Relaxed structures from a DFT study of InMe3 adsorbed on bare GaN(10-10)

They can include metastable forms and reference structures, such as a clean host or a free molecule. Learned potentials proposed many of the starting structures, and made any amorphous part.

A slab (C3Ga48H9InN48), relaxed in r2SCAN+rVV10 with the first 48 atoms held:
109
Lattice="10.8451 0 0 -4.9375 9.0948 0 0 0 30" pbc="T T F"
N 8.517 0.959 5
N 0.464 2.475 5
N 3.256 3.991 5
N 6.048 5.507 5
N -2.005 7.022 5
N 0.787 8.538 5
Ga 1.319 0.9 5.248
Ga 4.111 2.416 5.248
Ga 6.903 3.932 5.249
Ga -1.15 5.448 5.248
Ga 1.642 6.963 5.248
Ga 4.434 8.479 5.248
Ga 6.825 0.746 5.797
Ga -1.228 2.262 5.797
Ga 1.564 3.777 5.797
Ga 4.356 5.293 5.797
Ga -3.697 6.809 5.797
Ga -0.904 8.325 5.797
N 3.105 0.939 5.881
N 5.897 2.455 5.882
N -2.155 3.97 5.882
N 0.637 5.486 5.881
N 3.429 7.002 5.881
N -4.624 8.518 5.881
N 7.118 0.207 7.729
N -0.935 1.723 7.729
N 1.857 3.238 7.729
N 4.649 4.754 7.729
N -3.404 6.27 7.729
N -0.612 7.786 7.729
Ga -0.011 0.02 7.779
Ga 2.781 1.536 7.779
Ga 5.574 3.052 7.779
Ga -2.48 4.567 7.779
Ga 0.313 6.083 7.779
Ga 3.105 7.599 7.779
N 1.699 0.199 8.649
Ga 8.215 1.515 8.622
N 4.491 1.715 8.649
Ga 0.163 3.03 8.622
N 7.283 3.232 8.65
Ga 2.955 4.546 8.622
N -0.769 4.747 8.649
Ga 5.747 6.062 8.622
N 2.023 6.262 8.649
Ga -2.306 7.577 8.622
N 4.815 7.778 8.649
Ga 0.486 9.093 8.622
Ga 1.391 0.768 10.494
N 8.52 0.955 10.477
Ga 4.193 2.274 10.506
N 0.463 2.478 10.471
Ga 6.978 3.788 10.511
N 3.258 3.986 10.477
Ga -1.071 5.303 10.507
N 6.042 5.503 10.489
Ga 1.722 6.822 10.51
N -2.003 7.019 10.479
Ga 4.508 8.334 10.506
N 0.794 8.542 10.489
Ga 9.595 2.301 11.347
Ga 1.544 3.818 11.346
Ga -3.709 6.833 11.345
Ga -0.917 8.349 11.345
Ga 6.821 0.783 11.369
N 3.087 0.953 11.392
N 5.883 2.479 11.404
N -2.174 4.003 11.398
Ga 4.328 5.317 11.368
N 0.62 5.52 11.398
N 3.416 7.027 11.404
N -4.625 8.541 11.391
N -0.922 1.702 13.204
N 1.868 3.217 13.203
N 7.152 0.188 13.268
Ga 2.811 1.531 13.275
Ga 5.602 3.017 13.34
Ga -2.455 4.529 13.337
N 4.647 4.716 13.267
Ga 0.331 6.042 13.337
N -3.383 6.257 13.255
Ga 3.118 7.557 13.339
N -0.612 7.762 13.256
Ga 5.884 9.087 13.273
Ga 5.362 0.135 13.875
Ga 0.096 3.154 13.896
Ga 5.667 6.187 13.874
Ga -2.385 7.723 13.897
Ga 8.173 1.652 13.971
Ga 2.863 4.658 13.966
N 4.488 1.7 14.112
N 7.286 3.234 14.137
N -0.763 4.736 14.132
N 2.019 6.263 14.136
N 4.83 7.773 14.11
N 1.678 0.238 14.157
H 9.423 0.508 15.679
H 3.121 2.984 15.692
H 9.487 2.314 16.027
H 1.571 3.913 16.026
In 1.215 1.071 16.27
C 9.829 1.312 16.308
C 2.219 3.077 16.311
H -1.77 8.459 17.144
H -3.329 7.604 17.156
H 9.475 1.138 17.327
H 2.546 3.275 17.335
C -2.829 8.545 17.403
H -2.896 8.684 18.482

A slab (C3Ga48H9InN48), relaxed in r2SCAN+rVV10 with the first 48 atoms held:
109
Lattice="10.8451 0 0 -4.9375 9.0948 0 0 0 30" pbc="T T F"
N 8.517 0.959 5
N 0.464 2.475 5
N 3.256 3.991 5
N 6.048 5.507 5
N -2.005 7.022 5
N 0.787 8.538 5
Ga 1.319 0.9 5.248
Ga 4.111 2.416 5.248
Ga 6.903 3.932 5.249
Ga -1.15 5.448 5.248
Ga 1.642 6.963 5.248
Ga 4.434 8.479 5.248
Ga 6.825 0.746 5.797
Ga -1.228 2.262 5.797
Ga 1.564 3.777 5.797
Ga 4.356 5.293 5.797
Ga -3.697 6.809 5.797
Ga -0.904 8.325 5.797
N 3.105 0.939 5.881
N 5.897 2.455 5.882
N -2.155 3.97 5.882
N 0.637 5.486 5.881
N 3.429 7.002 5.881
N -4.624 8.518 5.881
N 7.118 0.207 7.729
N -0.935 1.723 7.729
N 1.857 3.238 7.729
N 4.649 4.754 7.729
N -3.404 6.27 7.729
N -0.612 7.786 7.729
Ga -0.011 0.02 7.779
Ga 2.781 1.536 7.779
Ga 5.574 3.052 7.779
Ga -2.48 4.567 7.779
Ga 0.313 6.083 7.779
Ga 3.105 7.599 7.779
N 1.699 0.199 8.649
Ga 8.215 1.515 8.622
N 4.491 1.715 8.649
Ga 0.163 3.03 8.622
N 7.283 3.232 8.65
Ga 2.955 4.546 8.622
N -0.769 4.747 8.649
Ga 5.747 6.062 8.622
N 2.023 6.262 8.649
Ga -2.306 7.577 8.622
N 4.815 7.778 8.649
Ga 0.486 9.093 8.622
Ga 1.402 0.752 10.506
N 8.519 0.956 10.477
Ga 4.189 2.284 10.51
N 0.475 2.475 10.474
Ga 6.974 3.801 10.501
N 3.271 4 10.486
Ga -1.081 5.31 10.51
N 6.049 5.505 10.476
Ga 1.722 6.813 10.506
N -2.02 7.015 10.485
Ga 4.516 8.328 10.507
N 0.782 8.529 10.474
Ga 6.8 0.77 11.322
Ga -1.234 2.296 11.323
Ga 1.559 3.815 11.341
Ga -0.932 8.35 11.339
N 3.098 0.968 11.399
N 5.898 2.486 11.42
N 8.662 3.987 11.421
Ga 4.365 5.337 11.396
N 0.616 5.508 11.399
Ga 7.107 6.826 11.394
N 3.412 7.025 11.387
N -4.634 8.545 11.386
N 7.113 0.168 13.212
N -0.9 1.706 13.213
N 1.874 3.216 13.24
N -0.602 7.759 13.238
Ga 2.791 1.504 13.328
Ga 5.555 3.044 13.316
Ga -2.464 4.577 13.318
N 4.686 4.76 13.265
Ga 0.333 6.057 13.329
N 7.419 6.242 13.259
Ga 3.151 7.551 13.313
Ga 5.911 9.051 13.313
Ga 8.179 1.583 13.787
Ga 5.332 0.142 13.854
Ga 0.092 3.186 13.857
Ga 2.898 4.696 13.861
Ga -2.4 7.707 13.858
N 1.698 0.198 14.12
N 4.492 1.723 14.134
N -0.777 4.752 14.137
N 2.024 6.263 14.12
N 4.795 7.816 14.117
N 7.306 3.183 14.209
Ga 5.69 6.176 14.281
C 6.019 5.638 16.171
In 7.292 3.169 16.417
H 5.454 4.736 16.443
H 7.094 5.544 16.382
H 4.787 2.119 16.644
H -1.195 4.515 16.669
H 5.661 6.421 16.842
H -0.959 2.825 17.146
C -1.627 3.688 17.229
H 5.959 0.985 17.337
C 5.673 2.038 17.271
H 5.475 2.399 18.281
H -1.727 3.939 18.285

A slab (C3Ga48H9InN48), relaxed in r2SCAN+rVV10 with the first 48 atoms held:
109
Lattice="10.8451 0 0 -4.9375 9.0948 0 0 0 30" pbc="T T F"
N 8.517 0.959 5
N 0.464 2.475 5
N 3.256 3.991 5
N 6.048 5.507 5
N -2.005 7.022 5
N 0.787 8.538 5
Ga 1.319 0.9 5.248
Ga 4.111 2.416 5.248
Ga 6.903 3.932 5.249
Ga -1.15 5.448 5.248
Ga 1.642 6.963 5.248
Ga 4.434 8.479 5.248
Ga 6.825 0.746 5.797
Ga -1.228 2.262 5.797
Ga 1.564 3.777 5.797
Ga 4.356 5.293 5.797
Ga -3.697 6.809 5.797
Ga -0.904 8.325 5.797
N 3.105 0.939 5.881
N 5.897 2.455 5.882
N -2.155 3.97 5.882
N 0.637 5.486 5.881
N 3.429 7.002 5.881
N -4.624 8.518 5.881
N 7.118 0.207 7.729
N -0.935 1.723 7.729
N 1.857 3.238 7.729
N 4.649 4.754 7.729
N -3.404 6.27 7.729
N -0.612 7.786 7.729
Ga -0.011 0.02 7.779
Ga 2.781 1.536 7.779
Ga 5.574 3.052 7.779
Ga -2.48 4.567 7.779
Ga 0.313 6.083 7.779
Ga 3.105 7.599 7.779
N 1.699 0.199 8.649
Ga 8.215 1.515 8.622
N 4.491 1.715 8.649
Ga 0.163 3.03 8.622
N 7.283 3.232 8.65
Ga 2.955 4.546 8.622
N -0.769 4.747 8.649
Ga 5.747 6.062 8.622
N 2.023 6.262 8.649
Ga -2.306 7.577 8.622
N 4.815 7.778 8.649
Ga 0.486 9.093 8.622
Ga 1.392 0.77 10.496
N 8.534 0.973 10.494
Ga 4.18 2.277 10.51
N 0.463 2.473 10.476
Ga 6.981 3.779 10.509
N 3.245 3.984 10.477
Ga -1.068 5.297 10.508
N 6.045 5.498 10.475
Ga 1.723 6.816 10.507
N -2.001 7.02 10.477
Ga 4.505 8.345 10.503
N 0.798 8.54 10.477
Ga 6.82 0.783 11.348
Ga 4.329 5.319 11.336
Ga 7.129 6.834 11.324
Ga -0.91 8.356 11.33
N 3.08 0.952 11.419
Ga -1.217 2.313 11.407
N 5.875 2.473 11.405
Ga 1.526 3.799 11.383
N 8.671 3.994 11.389
N 0.625 5.516 11.389
N 3.42 7.031 11.402
N -4.629 8.546 11.396
N 1.851 3.217 13.227
N 4.662 4.723 13.232
N 7.45 6.239 13.217
N -0.583 7.771 13.225
Ga 10.8 0.007 13.268
N 7.138 0.187 13.251
Ga 2.794 1.548 13.312
N -0.89 1.737 13.293
Ga 5.588 3.017 13.336
Ga -2.432 4.52 13.317
Ga 0.322 6.018 13.321
Ga 3.115 7.564 13.337
Ga 2.864 4.677 13.848
Ga 5.665 6.195 13.838
Ga -2.348 7.666 13.817
Ga 5.353 0.151 13.87
Ga 8.16 1.669 13.878
N 7.279 3.235 14.123
N -0.787 4.769 14.116
N 2.02 6.258 14.127
N 4.829 7.775 14.121
N 1.68 0.164 14.167
N 4.474 1.714 14.154
Ga 0.147 3.15 14.286
C 0.833 3.015 16.169
In 1.246 0.266 16.315
H 9.445 0.799 16.331
H 1.813 2.538 16.346
H 1.046 4.077 16.346
H 3.882 0.641 16.734
H 0.121 2.728 16.944
H -1.393 7.998 16.873
H 4.752 8.258 16.947
C 10.058 0.185 16.993
C -1.737 8.997 17.159
H 9.987 0.572 18.01
H -1.725 9.061 18.246

A slab (C3Ga48H9InN48), relaxed in r2SCAN+rVV10 with the first 48 atoms held:
109
Lattice="10.8451 0 0 -4.9375 9.0948 0 0 0 30" pbc="T T F"
N 8.517 0.959 5
N 0.464 2.475 5
N 3.256 3.991 5
N 6.048 5.507 5
N -2.005 7.022 5
N 0.787 8.538 5
Ga 1.319 0.9 5.248
Ga 4.111 2.416 5.248
Ga 6.903 3.932 5.249
Ga -1.15 5.448 5.248
Ga 1.642 6.963 5.248
Ga 4.434 8.479 5.248
Ga 6.825 0.746 5.797
Ga -1.228 2.262 5.797
Ga 1.564 3.777 5.797
Ga 4.356 5.293 5.797
Ga -3.697 6.809 5.797
Ga -0.904 8.325 5.797
N 3.105 0.939 5.881
N 5.897 2.455 5.882
N -2.155 3.97 5.882
N 0.637 5.486 5.881
N 3.429 7.002 5.881
N -4.624 8.518 5.881
N 7.118 0.207 7.729
N -0.935 1.723 7.729
N 1.857 3.238 7.729
N 4.649 4.754 7.729
N -3.404 6.27 7.729
N -0.612 7.786 7.729
Ga -0.011 0.02 7.779
Ga 2.781 1.536 7.779
Ga 5.574 3.052 7.779
Ga -2.48 4.567 7.779
Ga 0.313 6.083 7.779
Ga 3.105 7.599 7.779
N 1.699 0.199 8.649
Ga 8.215 1.515 8.622
N 4.491 1.715 8.649
Ga 0.163 3.03 8.622
N 7.283 3.232 8.65
Ga 2.955 4.546 8.622
N -0.769 4.747 8.649
Ga 5.747 6.062 8.622
N 2.023 6.262 8.649
Ga -2.306 7.577 8.622
N 4.815 7.778 8.649
Ga 0.486 9.093 8.622
Ga 1.375 0.75 10.475
N 8.505 0.955 10.484
Ga 4.207 2.288 10.474
N 0.46 2.473 10.48
Ga 6.969 3.786 10.526
N 3.26 3.994 10.48
Ga -1.088 5.309 10.507
N 6.058 5.514 10.486
Ga 1.725 6.835 10.507
N -2.003 7.022 10.474
Ga 4.52 8.344 10.523
N 0.786 8.536 10.473
N 3.108 0.935 11.281
Ga 9.587 2.289 11.345
Ga 1.531 3.84 11.314
Ga 4.351 5.333 11.347
Ga 6.785 0.756 11.388
N 5.857 2.472 11.446
N 8.666 3.991 11.414
N 0.614 5.527 11.389
Ga -3.683 6.848 11.389
N 3.425 7.033 11.412
Ga -0.898 8.314 11.407
N -4.618 8.56 11.442
Ga 2.809 1.494 13.046
N 7.104 0.2 13.244
N 1.878 3.206 13.205
N -0.916 1.692 13.251
Ga 8.35 4.552 13.344
N 4.664 4.718 13.254
Ga 0.302 6.1 13.321
N -3.389 6.278 13.25
Ga 3.125 7.605 13.342
N -0.619 7.799 13.25
Ga 0.04 -0.001 13.368
Ga 5.561 2.993 13.376
Ga 0.078 3.192 13.819
Ga 2.865 4.71 13.822
Ga 8.128 1.651 13.866
Ga 5.679 6.208 13.869
N -0.772 4.751 14.107
N 2.02 6.271 14.104
N 1.796 0.281 14.153
N 4.373 1.666 14.17
N 7.262 3.221 14.157
Ga -2.291 7.573 14.243
N 4.834 7.791 14.155
Ga 0.49 9.069 14.252
In 2.953 1.185 15.752
C -2.219 7.102 16.17
C 0.882 8.64 16.152
H -1.749 6.122 16.272
H 0.751 7.576 16.345
H 1.936 8.877 16.331
H -3.244 7.051 16.549
H -1.663 7.781 16.826
H 5.25 0.11 16.899
C 2.668 1.687 17.804
H 2.029 2.567 17.87
H 2.19 0.847 18.302
H 3.634 1.898 18.257

A slab (C3Ga48H9InN48), relaxed in r2SCAN+rVV10 with the first 48 atoms held:
109
Lattice="10.8451 0 0 -4.9375 9.0948 0 0 0 30" pbc="T T F"
N 8.517 0.959 5
N 0.464 2.475 5
N 3.256 3.991 5
N 6.048 5.507 5
N -2.005 7.022 5
N 0.787 8.538 5
Ga 1.319 0.9 5.248
Ga 4.111 2.416 5.248
Ga 6.903 3.932 5.249
Ga -1.15 5.448 5.248
Ga 1.642 6.963 5.248
Ga 4.434 8.479 5.248
Ga 6.825 0.746 5.797
Ga -1.228 2.262 5.797
Ga 1.564 3.777 5.797
Ga 4.356 5.293 5.797
Ga -3.697 6.809 5.797
Ga -0.904 8.325 5.797
N 3.105 0.939 5.881
N 5.897 2.455 5.882
N -2.155 3.97 5.882
N 0.637 5.486 5.881
N 3.429 7.002 5.881
N -4.624 8.518 5.881
N 7.118 0.207 7.729
N -0.935 1.723 7.729
N 1.857 3.238 7.729
N 4.649 4.754 7.729
N -3.404 6.27 7.729
N -0.612 7.786 7.729
Ga -0.011 0.02 7.779
Ga 2.781 1.536 7.779
Ga 5.574 3.052 7.779
Ga -2.48 4.567 7.779
Ga 0.313 6.083 7.779
Ga 3.105 7.599 7.779
N 1.699 0.199 8.649
Ga 8.215 1.515 8.622
N 4.491 1.715 8.649
Ga 0.163 3.03 8.622
N 7.283 3.232 8.65
Ga 2.955 4.546 8.622
N -0.769 4.747 8.649
Ga 5.747 6.062 8.622
N 2.023 6.262 8.649
Ga -2.306 7.577 8.622
N 4.815 7.778 8.649
Ga 0.486 9.093 8.622
Ga 1.381 0.761 10.507
N 8.527 0.967 10.486
Ga 4.194 2.288 10.507
N 0.466 2.475 10.474
Ga 6.989 3.796 10.524
N 3.255 3.988 10.473
Ga -1.094 5.297 10.475
N 6.036 5.503 10.485
Ga 1.739 6.835 10.474
N -2.009 7.021 10.48
Ga 4.501 8.333 10.525
N 0.792 8.541 10.48
Ga 6.82 0.785 11.346
N 0.64 5.483 11.281
Ga 7.118 6.836 11.345
Ga -0.938 8.388 11.314
N 3.083 0.98 11.389
Ga -1.214 2.3 11.389
N 5.893 2.485 11.413
Ga 1.571 3.766 11.407
N -2.149 4.013 11.443
Ga 4.316 5.303 11.388
N 3.389 7.019 11.445
N 6.197 8.539 11.413
Ga 0.34 6.041 13.047
N -0.92 1.731 13.25
N 4.635 4.747 13.244
N -0.591 7.753 13.205
Ga 10.819 0.005 13.344
N 7.133 0.171 13.254
Ga 2.771 1.553 13.32
Ga 5.594 3.058 13.343
N 1.85 3.251 13.25
N -3.384 6.239 13.251
Ga -2.429 4.547 13.369
Ga 3.092 7.54 13.376
Ga 5.334 0.162 13.822
Ga -2.391 7.739 13.819
Ga 8.148 1.661 13.868
Ga 5.66 6.198 13.866
N 1.696 0.203 14.106
N 4.488 1.723 14.104
Ga 0.178 3.025 14.243
N 7.303 3.244 14.156
N -0.672 4.828 14.154
N 1.904 6.214 14.17
N 4.793 7.769 14.157
Ga 2.959 4.522 14.252
In 0.487 5.731 15.753
C 0.248 2.55 16.168
C 3.348 4.094 16.152
H 0.707 1.564 16.267
H 3.224 3.029 16.343
H 4.4 4.339 16.335
H -0.777 2.509 16.549
H 0.813 3.22 16.824
H 2.773 4.653 16.9
C 0.212 6.228 17.807
H -0.52 7.031 17.886
H 1.162 6.549 18.228
H -0.156 5.346 18.327

A slab (C3Ga48H9InN48), relaxed in r2SCAN+rVV10 with the first 48 atoms held:
109
Lattice="10.8451 0 0 -4.9375 9.0948 0 0 0 30" pbc="T T F"
N 8.517 0.959 5
N 0.464 2.475 5
N 3.256 3.991 5
N 6.048 5.507 5
N -2.005 7.022 5
N 0.787 8.538 5
Ga 1.319 0.9 5.248
Ga 4.111 2.416 5.248
Ga 6.903 3.932 5.249
Ga -1.15 5.448 5.248
Ga 1.642 6.963 5.248
Ga 4.434 8.479 5.248
Ga 6.825 0.746 5.797
Ga -1.228 2.262 5.797
Ga 1.564 3.777 5.797
Ga 4.356 5.293 5.797
Ga -3.697 6.809 5.797
Ga -0.904 8.325 5.797
N 3.105 0.939 5.881
N 5.897 2.455 5.882
N -2.155 3.97 5.882
N 0.637 5.486 5.881
N 3.429 7.002 5.881
N -4.624 8.518 5.881
N 7.118 0.207 7.729
N -0.935 1.723 7.729
N 1.857 3.238 7.729
N 4.649 4.754 7.729
N -3.404 6.27 7.729
N -0.612 7.786 7.729
Ga -0.011 0.02 7.779
Ga 2.781 1.536 7.779
Ga 5.574 3.052 7.779
Ga -2.48 4.567 7.779
Ga 0.313 6.083 7.779
Ga 3.105 7.599 7.779
N 1.699 0.199 8.649
Ga 8.215 1.515 8.622
N 4.491 1.715 8.649
Ga 0.163 3.03 8.622
N 7.283 3.232 8.65
Ga 2.955 4.546 8.622
N -0.769 4.747 8.649
Ga 5.747 6.062 8.622
N 2.023 6.262 8.649
Ga -2.306 7.577 8.622
N 4.815 7.778 8.649
Ga 0.486 9.093 8.622
Ga 1.401 0.759 10.505
N 8.516 0.962 10.471
Ga 4.186 2.273 10.51
N 0.466 2.471 10.477
Ga 6.982 3.787 10.508
N 3.249 3.987 10.49
Ga -1.07 5.306 10.51
N 6.049 5.503 10.479
Ga 1.717 6.817 10.507
N -1.998 7.026 10.488
Ga 4.506 8.346 10.494
N 0.79 8.534 10.477
Ga 6.803 0.785 11.346
Ga -1.248 2.302 11.348
Ga 4.343 5.317 11.346
Ga -3.709 6.832 11.345
N 3.091 0.963 11.403
N 5.879 2.487 11.399
Ga 1.535 3.801 11.371
N -2.172 4.004 11.398
N 0.625 5.511 11.404
N 3.427 7.026 11.394
Ga -0.909 8.362 11.367
N 6.203 8.531 11.389
N 7.13 0.185 13.204
N 9.919 1.7 13.203
Ga 0.02 0.016 13.269
Ga 2.809 1.503 13.338
Ga 5.598 3.014 13.337
N 1.853 3.2 13.27
Ga 8.386 4.526 13.337
N 4.669 4.742 13.257
Ga 0.326 6.04 13.34
N 7.442 6.245 13.255
Ga 3.093 7.571 13.279
N -0.579 7.766 13.266
Ga 8.147 1.637 13.896
Ga 2.874 4.672 13.876
Ga 5.669 6.208 13.897
Ga -2.368 7.712 13.874
Ga 5.377 0.137 13.958
Ga 0.071 3.138 13.98
N 1.696 0.183 14.108
N 4.494 1.719 14.136
N 7.29 3.22 14.132
N -0.773 4.746 14.137
N 2.037 6.258 14.114
N 4.797 7.819 14.157
H 0.373 1.483 15.653
H 1.733 8.114 15.722
H 6.74 0.823 16.044
H -1.178 2.415 16.01
C -0.516 1.59 16.291
In 4.383 8.675 16.271
C 2.158 8.922 16.332
H 6.361 6.986 17.117
H 4.808 6.12 17.161
H -0.165 1.802 17.304
C 5.306 7.064 17.396
H 1.827 8.762 17.362
H 5.258 7.207 18.476

A slab (C3Ga48H9InN48), relaxed in r2SCAN+rVV10 with the first 48 atoms held:
109
Lattice="10.8451 0 0 -4.9375 9.0948 0 0 0 30" pbc="T T F"
N 8.517 0.959 5
N 0.464 2.475 5
N 3.256 3.991 5
N 6.048 5.507 5
N -2.005 7.022 5
N 0.787 8.538 5
Ga 1.319 0.9 5.248
Ga 4.111 2.416 5.248
Ga 6.903 3.932 5.249
Ga -1.15 5.448 5.248
Ga 1.642 6.963 5.248
Ga 4.434 8.479 5.248
Ga 6.825 0.746 5.797
Ga -1.228 2.262 5.797
Ga 1.564 3.777 5.797
Ga 4.356 5.293 5.797
Ga -3.697 6.809 5.797
Ga -0.904 8.325 5.797
N 3.105 0.939 5.881
N 5.897 2.455 5.882
N -2.155 3.97 5.882
N 0.637 5.486 5.881
N 3.429 7.002 5.881
N -4.624 8.518 5.881
N 7.118 0.207 7.729
N -0.935 1.723 7.729
N 1.857 3.238 7.729
N 4.649 4.754 7.729
N -3.404 6.27 7.729
N -0.612 7.786 7.729
Ga -0.011 0.02 7.779
Ga 2.781 1.536 7.779
Ga 5.574 3.052 7.779
Ga -2.48 4.567 7.779
Ga 0.313 6.083 7.779
Ga 3.105 7.599 7.779
N 1.699 0.199 8.649
Ga 8.215 1.515 8.622
N 4.491 1.715 8.649
Ga 0.163 3.03 8.622
N 7.283 3.232 8.65
Ga 2.955 4.546 8.622
N -0.769 4.747 8.649
Ga 5.747 6.062 8.622
N 2.023 6.262 8.649
Ga -2.306 7.577 8.622
N 4.815 7.778 8.649
Ga 0.486 9.093 8.622
Ga 1.396 0.745 10.511
N 8.509 0.956 10.476
Ga 4.184 2.274 10.49
N 0.467 2.469 10.481
Ga 6.985 3.799 10.51
N 3.261 3.992 10.476
Ga -1.087 5.311 10.504
N 6.061 5.515 10.488
Ga 1.708 6.835 10.49
N -1.999 7.027 10.478
Ga 4.522 8.343 10.504
N 0.773 8.535 10.472
Ga 9.594 2.291 11.344
Ga 1.551 3.806 11.334
Ga 4.352 5.324 11.333
Ga 6.788 0.76 11.352
N 3.107 0.973 11.394
N 5.87 2.477 11.405
N 8.674 3.996 11.415
N 0.631 5.511 11.391
Ga -3.68 6.851 11.406
N 3.408 7.018 11.392
Ga -0.923 8.345 11.415
N 6.205 8.54 11.408
N 7.112 0.204 13.208
N 9.927 1.687 13.234
N 1.897 3.212 13.235
N -0.625 7.802 13.244
Ga 2.767 1.435 13.268
Ga 5.617 3.024 13.274
N 4.648 4.725 13.253
Ga 0.257 6.086 13.252
N -3.383 6.272 13.267
Ga 3.139 7.615 13.256
Ga -4.893 9.075 13.349
Ga -2.476 4.567 13.36
Ga 8.138 1.657 13.844
Ga 0.098 3.152 13.847
Ga 2.867 4.694 13.856
Ga 5.688 6.214 13.867
N 1.704 0.214 14.146
N 7.272 3.226 14.146
N -0.741 4.732 14.11
N 4.792 7.777 14.139
N 4.499 1.7 14.195
N 1.998 6.294 14.153
Ga 0.497 9.062 14.208
Ga -2.333 7.652 14.31
C 4.225 2.163 15.575
H 3.695 3.136 15.584
In 1.36 7.381 16.028
H 3.577 1.463 16.11
H 5.148 2.315 16.141
H -1.269 6.217 16.196
C -1.988 7.041 16.162
H -2.91 6.668 16.619
H -1.646 7.876 16.78
H 1.413 5.114 17.472
H 2.994 5.92 17.61
C 1.913 6.069 17.641
H 1.629 6.456 18.617

The free adsorbate (C3H9In), relaxed in r2SCAN+rVV10:
13
C3H9In
In -0.004 0.001 -0.011
C 1.161 1.804 -0.326
H 1.088 2.438 0.561
H 0.775 2.374 -1.172
H 2.213 1.579 -0.496
C 0.985 -1.816 0.645
H 1.814 -2.055 -0.023
H 0.301 -2.663 0.676
H 1.402 -1.668 1.643
C -2.149 0.012 -0.33
H -2.663 -0.394 0.542
H -2.527 1.014 -0.529
H -2.394 -0.627 -1.181
